Relaxed point defects in Ga2O3 (C2/m)

Each is one defect in a periodic cell, named by the atoms that it adds and removes. Nearby atoms may have rearranged, and its site needn't be the most stable one. Unless it was free, the lattice is the bulk crystal's, which may come from another functional.

Li in place of one Ga atom (Ga31LiO48, atomic moments summing to 1.7 μB), loosely relaxed in r2SCAN:
80
Lattice="7.5162 1.5195 -5.6376 -6.1277 7.5977 -0.0024 4.7393 7.5977 5.6424" pbc="T T T"
O 3.435 6.08 -5.277
Ga 5.284 3.033 -4.603
Ga 5.325 6.076 -4.593
O 7.209 3.008 -4.316
O 1.08 7.623 -4.328
Li 2.176 9.119 -4.052
Ga 8.24 4.512 -3.977
Ga 2.108 6.111 -3.977
O 4.928 1.517 -3.448
O 4.95 4.55 -3.436
O 4.973 7.584 -3.427
O 2.547 3.026 -2.19
O 2.568 6.083 -2.205
O 8.676 7.595 -2.217
O 2.541 9.119 -2.208
O 2.572 12.145 -2.208
Ga 5.416 4.561 -1.661
Ga -0.699 6.074 -1.673
Ga 5.43 7.591 -1.658
Ga -0.689 9.123 -1.687
Ga 5.433 10.634 -1.66
O 0.311 7.597 -1.452
O 0.304 4.56 -1.377
O 6.418 6.07 -1.355
O 6.417 9.112 -1.358
O 0.31 10.646 -1.434
O 6.419 12.158 -1.365
Ga 8.326 6.071 -1.059
Ga 2.211 7.612 -1.056
Ga 8.321 9.117 -1.058
Ga 2.209 10.622 -1.053
Ga 2.236 1.487 -1.011
Ga 2.206 4.556 -1.044
O 4.088 4.571 -0.353
O -1.997 6.044 -0.356
O 10.191 9.117 -0.358
O -1.99 9.156 -0.365
O 4.094 10.628 -0.351
O 4.079 13.671 -0.363
O 4.094 7.607 -0.346
O -4.019 7.603 0.277
O 8.145 7.594 0.338
O 2.054 3.043 0.362
O 2.036 6.087 0.354
O 2.033 9.111 0.381
O 8.145 10.641 0.354
O 2.039 12.152 0.352
Ga -2.249 7.599 1.042
Ga -2.189 10.64 1.04
Ga 3.926 12.156 1.042
Ga 3.888 15.199 1.032
Ga 3.917 6.086 1.052
Ga 3.911 9.118 1.061
O -0.312 7.588 1.343
O -0.285 4.518 1.38
O 5.821 6.082 1.399
O 5.815 9.136 1.402
O -0.282 10.653 1.356
O 5.834 12.182 1.381
Ga 0.679 6.063 1.645
Ga 6.817 7.611 1.647
Ga 0.674 9.11 1.658
Ga 6.824 10.655 1.676
Ga 0.713 12.169 1.67
O 3.576 4.568 2.209
O 3.594 7.599 2.239
O -2.537 9.131 2.208
O 3.567 10.643 2.216
O 3.561 13.677 2.196
O 1.152 9.123 3.433
O 1.174 15.198 3.402
O 1.152 12.182 3.453
Ga 4.04 7.602 4.018
Ga 4.031 10.653 3.986
Ga -2.1 12.144 3.975
O 5.012 9.132 4.381
O -1.122 13.666 4.391
Ga 0.807 10.649 4.599
Ga 0.843 13.717 4.635
O 2.692 10.633 5.283

Li in place of one Ga atom (Ga31LiO48, charge +2), loosely relaxed in r2SCAN:
80
Lattice="7.5162 1.5195 -5.6376 -6.1277 7.5977 -0.0024 4.7393 7.5977 5.6424" pbc="T T T"
O 3.477 6.1 -5.326
Ga 5.41 6.109 -4.703
Ga 5.209 3.008 -4.633
O 7.225 2.906 -4.137
Ga 8.336 4.45 -3.908
Li 3.045 8.315 -3.866
Ga 2.749 5.447 -3.796
O 4.873 1.513 -3.472
O 4.893 7.598 -3.481
O 4.669 4.626 -3.447
O 1.328 9.253 -3.342
O 2.418 9.338 -2.409
O 2.536 3.009 -2.216
O 2.505 6.107 -2.158
O 8.676 7.591 -2.2
O 2.591 12.168 -2.149
Ga 5.333 4.607 -1.666
Ga -0.627 6.098 -1.699
Ga 5.396 7.622 -1.694
Ga -0.692 9.167 -1.717
Ga 5.403 10.66 -1.692
O 0.286 4.544 -1.356
O 6.373 6.091 -1.414
O 0.33 7.652 -1.444
O 6.397 9.132 -1.419
O 0.256 10.724 -1.428
O 6.421 12.162 -1.389
Ga 8.288 6.088 -1.054
Ga 8.287 9.126 -1.099
Ga 2.21 1.453 -1.037
Ga 2.155 4.494 -0.988
Ga 2.133 7.548 -0.921
Ga 2.133 10.743 -0.941
O -1.943 6.041 -0.399
O 4.01 7.648 -0.423
O -1.986 9.161 -0.394
O 4.061 10.637 -0.381
O 4.031 4.566 -0.345
O 10.195 9.074 -0.331
O 4.095 13.717 -0.332
O -3.977 7.572 0.223
O 8.049 7.582 0.308
O 1.986 9.139 0.308
O 8.109 10.613 0.334
O 2.032 2.991 0.354
O 1.99 6.052 0.377
O 2.044 12.208 0.389
Ga -2.175 7.631 0.941
Ga 3.866 9.123 1.035
Ga -2.187 10.626 1.034
Ga 4.021 12.189 1.027
Ga 3.692 15.21 0.988
Ga 3.868 6.047 1.083
O -0.291 7.548 1.342
O 5.748 9.029 1.311
O -0.279 4.422 1.435
O 5.763 6.013 1.358
O -0.284 10.625 1.355
O 5.956 12.109 1.389
Ga 6.732 7.527 1.634
Ga 0.658 6.006 1.686
Ga 0.661 9.086 1.659
Ga 6.761 10.471 1.659
Ga 0.693 12.14 1.678
O 3.524 4.529 2.221
O 3.532 7.592 2.204
O -2.554 9.107 2.169
O 3.596 10.673 2.179
O 3.721 13.74 2.159
O 1.204 15.184 3.34
O 1.197 9.121 3.416
O 1.203 12.171 3.436
Ga 4.035 7.586 3.992
Ga 4.043 10.62 3.961
Ga -2.088 12.167 3.986
O 5.021 9.105 4.287
O -1.108 13.676 4.357
Ga 0.803 10.644 4.547
Ga 0.839 13.728 4.563
O 2.732 10.57 5.326

Li in place of one Ga atom (Ga31LiO48, charge +4, atomic moments summing to 3.5 μB), loosely relaxed in r2SCAN:
80
Lattice="7.5162 1.5195 -5.6376 -6.1277 7.5977 -0.0024 4.7393 7.5977 5.6424" pbc="T T T"
O 3.463 6.151 -5.321
Ga 5.209 3.066 -4.686
Ga 5.335 6.061 -4.626
O 7.172 3.091 -4.444
O 1.042 7.552 -4.442
Ga 2.146 6.106 -4.014
O 3.111 9.091 -3.609
O 5.051 1.52 -3.46
O 4.944 4.55 -3.478
O 5.04 7.627 -3.478
Li 0.961 9.124 -3.44
O 2.74 9.111 -2.41
O 2.608 3.091 -2.283
O 2.589 6.137 -2.229
O 8.71 7.58 -2.193
O 2.559 12.111 -2.242
Ga 5.435 4.521 -1.712
Ga -0.666 6.106 -1.693
Ga 5.45 7.567 -1.66
Ga 5.45 10.639 -1.671
O 0.384 7.655 -1.556
Ga -0.787 9.106 -1.633
O 0.368 10.565 -1.573
Ga 5.399 13.671 -1.636
O 0.318 4.582 -1.394
O 6.419 6.037 -1.382
O 6.421 9.104 -1.402
O 6.429 12.167 -1.411
Ga 2.2 1.663 -1.166
Ga 2.242 4.575 -1.093
Ga 8.313 6.079 -1.076
Ga 8.31 9.115 -1.089
Ga 2.182 7.458 -0.886
Ga 2.18 10.778 -0.912
O 4.121 4.515 -0.381
O -2.058 6.186 -0.387
O 4.088 7.602 -0.374
O -2.121 9.01 -0.36
O 10.169 9.123 -0.371
O 4.083 10.626 -0.397
O 4.04 13.651 -0.373
O 2.06 9.122 0.21
O 2.07 3.002 0.322
O 8.124 10.653 0.297
O 2.081 6.011 0.367
O 8.105 7.606 0.355
O 2.023 12.182 0.363
Ga 3.964 9.122 1.02
Ga -2.198 10.648 1.048
Ga 3.816 15.174 0.962
Ga 3.96 6.068 1.068
Ga -1.927 7.582 1.054
Ga 3.943 12.186 1.063
O -0.097 7.58 1.248
O -0.271 10.595 1.237
O -0.279 4.549 1.341
O 5.824 6.086 1.431
O 5.834 9.134 1.423
O 5.84 12.21 1.352
Ga 0.733 3.032 1.618
Ga 0.796 9.141 1.628
Ga 6.801 10.679 1.595
Ga 0.651 12.14 1.613
Ga 0.761 6.014 1.689
Ga 6.81 7.608 1.687
O 3.591 4.556 2.216
O 3.596 7.611 2.215
O -2.479 9.065 2.154
O 3.58 10.632 2.179
O 3.534 13.707 2.201
O 1.197 9.108 3.394
O 1.185 12.103 3.362
O 1.017 15.208 3.542
Ga 4.015 7.611 4.005
Ga 4.017 10.677 3.962
O 5.002 9.141 4.475
Ga 0.807 10.607 4.538
Ga 0.856 13.548 4.47
O -1.117 13.687 4.483
O 2.668 10.68 5.239

Li in place of one Ga atom (Ga31LiO48, charge -1, atomic moments summing to 0.9 μB), loosely relaxed in r2SCAN:
80
Lattice="7.5162 1.5195 -5.6376 -6.1277 7.5977 -0.0024 4.7393 7.5977 5.6424" pbc="T T T"
O 3.427 6.076 -5.276
Ga 5.33 3.032 -4.589
Ga 5.316 6.072 -4.593
O 7.196 3.012 -4.289
O 1.065 7.619 -4.288
Ga 8.208 4.485 -3.984
Ga 2.075 6.144 -3.98
Li 2.128 9.115 -4.032
O 4.909 1.518 -3.439
O 4.933 4.557 -3.431
O 4.969 7.585 -3.428
O 2.558 3.031 -2.19
O 2.567 6.078 -2.203
O 8.677 7.596 -2.218
O 2.553 9.117 -2.191
O 2.569 12.151 -2.211
Ga 5.42 4.56 -1.664
Ga -0.705 6.076 -1.675
Ga 5.425 7.593 -1.659
Ga -0.685 9.121 -1.688
Ga 5.429 10.633 -1.658
O 0.302 4.562 -1.379
O 6.423 6.074 -1.37
O 0.291 7.593 -1.386
O 6.42 9.112 -1.361
O 0.295 10.646 -1.38
O 6.419 12.154 -1.359
Ga 8.333 6.072 -1.058
Ga 2.202 7.614 -1.072
Ga 2.205 10.619 -1.073
Ga 2.222 1.49 -1.012
Ga 2.206 4.559 -1.043
Ga 8.333 9.115 -1.049
O 4.091 4.573 -0.352
O -2.008 6.043 -0.356
O 10.202 9.118 -0.366
O -1.996 9.155 -0.363
O 4.085 13.664 -0.37
O 4.095 7.603 -0.344
O 4.094 10.631 -0.349
O -4.034 7.604 0.277
O 8.169 7.594 0.342
O 2.047 3.048 0.362
O 2.034 6.084 0.359
O 2.032 9.111 0.388
O 8.166 10.64 0.36
O 2.039 12.154 0.351
Ga -2.263 7.6 1.04
Ga -2.197 10.641 1.036
Ga 3.93 12.158 1.04
Ga 3.941 15.198 1.046
Ga 3.919 6.089 1.056
Ga 3.915 9.118 1.064
O -0.291 4.522 1.376
O 5.835 6.086 1.369
O -0.325 7.588 1.371
O 5.832 9.137 1.376
O -0.291 10.653 1.381
O 5.837 12.176 1.388
Ga 0.674 6.061 1.645
Ga 6.832 7.612 1.648
Ga 0.67 9.108 1.66
Ga 6.838 10.658 1.676
Ga 0.716 12.169 1.67
O 3.576 4.565 2.205
O 3.592 7.6 2.233
O -2.539 9.132 2.209
O 3.564 10.645 2.212
O 3.541 13.667 2.199
O 1.151 9.122 3.435
O 1.194 15.197 3.401
O 1.16 12.173 3.45
Ga 4.059 7.6 4.02
Ga 4.04 10.646 3.984
Ga -2.088 12.151 3.974
O 5.037 9.132 4.284
O -1.094 13.666 4.284
Ga 0.811 10.648 4.605
Ga 0.825 13.713 4.635
O 2.696 10.639 5.276

Li in place of one Ga atom (Ga31LiO48, charge +1, atomic moments summing to 2.5 μB), loosely relaxed in r2SCAN:
80
Lattice="7.5162 1.5195 -5.6376 -6.1277 7.5977 -0.0024 4.7393 7.5977 5.6424" pbc="T T T"
O 3.444 6.083 -5.273
Ga 5.249 3.043 -4.633
Ga 5.329 6.08 -4.597
O 7.214 3.045 -4.387
O 1.083 7.586 -4.385
Li 2.173 9.114 -4.094
Ga 8.263 4.554 -3.977
Ga 2.129 6.074 -3.977
O 4.972 1.521 -3.465
O 4.964 4.541 -3.443
O 4.949 7.592 -3.421
O 2.549 3.009 -2.193
O 2.566 6.085 -2.2
O 8.679 7.596 -2.213
O 2.476 9.115 -2.209
O 2.562 12.132 -2.202
Ga 5.428 4.547 -1.67
Ga -0.678 6.08 -1.674
Ga 5.443 7.582 -1.659
Ga -0.708 9.12 -1.691
Ga 5.445 10.64 -1.656
O 0.349 7.619 -1.48
O 0.347 10.62 -1.477
O 0.315 4.56 -1.377
O 6.422 6.058 -1.358
O 6.414 9.111 -1.359
O 6.418 12.168 -1.365
Ga 8.322 6.078 -1.06
Ga 8.309 9.122 -1.068
Ga 2.239 1.483 -1.004
Ga 2.218 4.535 -1.047
Ga 2.21 7.549 -0.981
Ga 2.204 10.68 -0.975
O 4.104 4.562 -0.361
O -1.979 6.051 -0.359
O 4.088 7.611 -0.356
O 10.172 9.119 -0.358
O -1.982 9.156 -0.365
O 4.085 10.621 -0.361
O 4.063 13.665 -0.363
O -4.002 7.602 0.273
O 8.134 7.598 0.335
O 8.13 10.645 0.349
O 2.064 3.041 0.365
O 2.043 6.066 0.366
O 2.03 9.11 0.363
O 2.04 12.166 0.373
Ga -2.237 7.598 1.042
Ga -2.185 10.636 1.046
Ga 3.86 15.196 1.008
Ga 3.927 6.074 1.059
Ga 3.917 9.118 1.065
Ga 3.936 12.165 1.055
O -0.304 7.595 1.33
O -0.279 10.653 1.338
O -0.284 4.536 1.384
O 5.815 6.082 1.401
O 5.806 9.127 1.407
O 5.838 12.168 1.383
Ga 6.811 7.607 1.648
Ga 0.679 6.076 1.656
Ga 0.675 9.115 1.66
Ga 6.816 10.637 1.677
Ga 0.7 12.172 1.682
O 3.579 4.563 2.216
O 3.593 7.598 2.24
O -2.559 9.12 2.216
O 3.568 10.642 2.217
O 3.581 13.695 2.199
O 1.153 9.13 3.429
O 1.161 15.202 3.402
O 1.147 12.195 3.455
Ga 4.022 7.604 4.022
Ga 4.025 10.659 3.992
Ga -2.106 12.152 3.986
O 4.989 9.131 4.453
O -1.141 13.675 4.455
Ga 0.805 10.659 4.589
Ga 0.851 13.722 4.638
O 2.681 10.641 5.278

Li in place of one Ga atom (Ga31LiO48, charge +3, atomic moments summing to 0.9 μB), loosely relaxed in r2SCAN:
80
Lattice="7.5162 1.5195 -5.6376 -6.1277 7.5977 -0.0024 4.7393 7.5977 5.6424" pbc="T T T"
O 3.463 6.118 -5.296
Ga 5.147 3.015 -4.652
Ga 5.409 6.112 -4.706
O 7.238 3.005 -4.124
Ga 8.407 4.565 -3.882
Li 3.1 8.092 -3.932
Ga 2.756 5.386 -3.786
O 1.481 9.348 -3.591
O 4.991 1.518 -3.465
O 4.918 7.598 -3.47
O 4.672 4.611 -3.445
O 2.379 9.381 -2.564
O 2.535 2.992 -2.223
O 2.519 6.089 -2.163
O 8.67 7.602 -2.185
O 2.595 12.187 -2.118
Ga 5.339 4.599 -1.662
Ga -0.629 6.095 -1.695
Ga 5.396 7.614 -1.676
Ga -0.702 9.152 -1.675
Ga 5.396 10.663 -1.682
O 0.358 7.652 -1.479
O 0.284 10.707 -1.463
O 0.282 4.537 -1.353
O 6.373 6.084 -1.396
O 6.383 9.133 -1.408
O 6.412 12.167 -1.391
Ga 8.27 9.135 -1.094
Ga 2.195 1.446 -1.034
Ga 2.155 4.475 -0.996
Ga 8.283 6.115 -1.028
Ga 2.121 7.474 -0.875
Ga 2.124 10.796 -0.888
O -1.945 6.052 -0.391
O 3.992 7.64 -0.426
O -1.997 9.151 -0.377
O 4.04 10.635 -0.383
O 4.035 4.553 -0.344
O 10.182 9.091 -0.326
O 4.088 13.727 -0.315
O -3.993 7.559 0.235
O 2.04 2.986 0.347
O 8.048 7.601 0.33
O 1.974 9.141 0.253
O 8.074 10.61 0.344
O 1.982 6.021 0.393
O 2.036 12.229 0.414
Ga -2.178 7.629 0.958
Ga 3.853 9.116 1.024
Ga -2.183 10.625 1.041
Ga 3.696 15.209 0.993
Ga 3.864 6.033 1.098
Ga 4.012 12.197 1.051
O -0.287 7.573 1.329
O 5.722 9.006 1.324
O -0.281 10.628 1.339
O -0.281 4.451 1.445
O 5.75 6.014 1.377
O 5.941 12.095 1.393
Ga 6.727 7.521 1.647
Ga 0.646 6.038 1.706
Ga 0.676 9.099 1.658
Ga 6.717 10.453 1.663
Ga 0.68 12.146 1.698
O 3.502 4.515 2.23
O 3.492 7.59 2.195
O -2.584 9.103 2.179
O 3.578 10.661 2.178
O 3.701 13.744 2.171
O 1.213 15.191 3.349
O 1.19 9.131 3.42
O 1.199 12.175 3.45
Ga 4.009 7.588 3.98
Ga 4.027 10.617 3.963
Ga -2.101 12.171 3.998
O 5.002 9.1 4.316
O -1.119 13.685 4.35
Ga 0.787 10.654 4.547
Ga 0.83 13.729 4.557
O 2.712 10.576 5.333
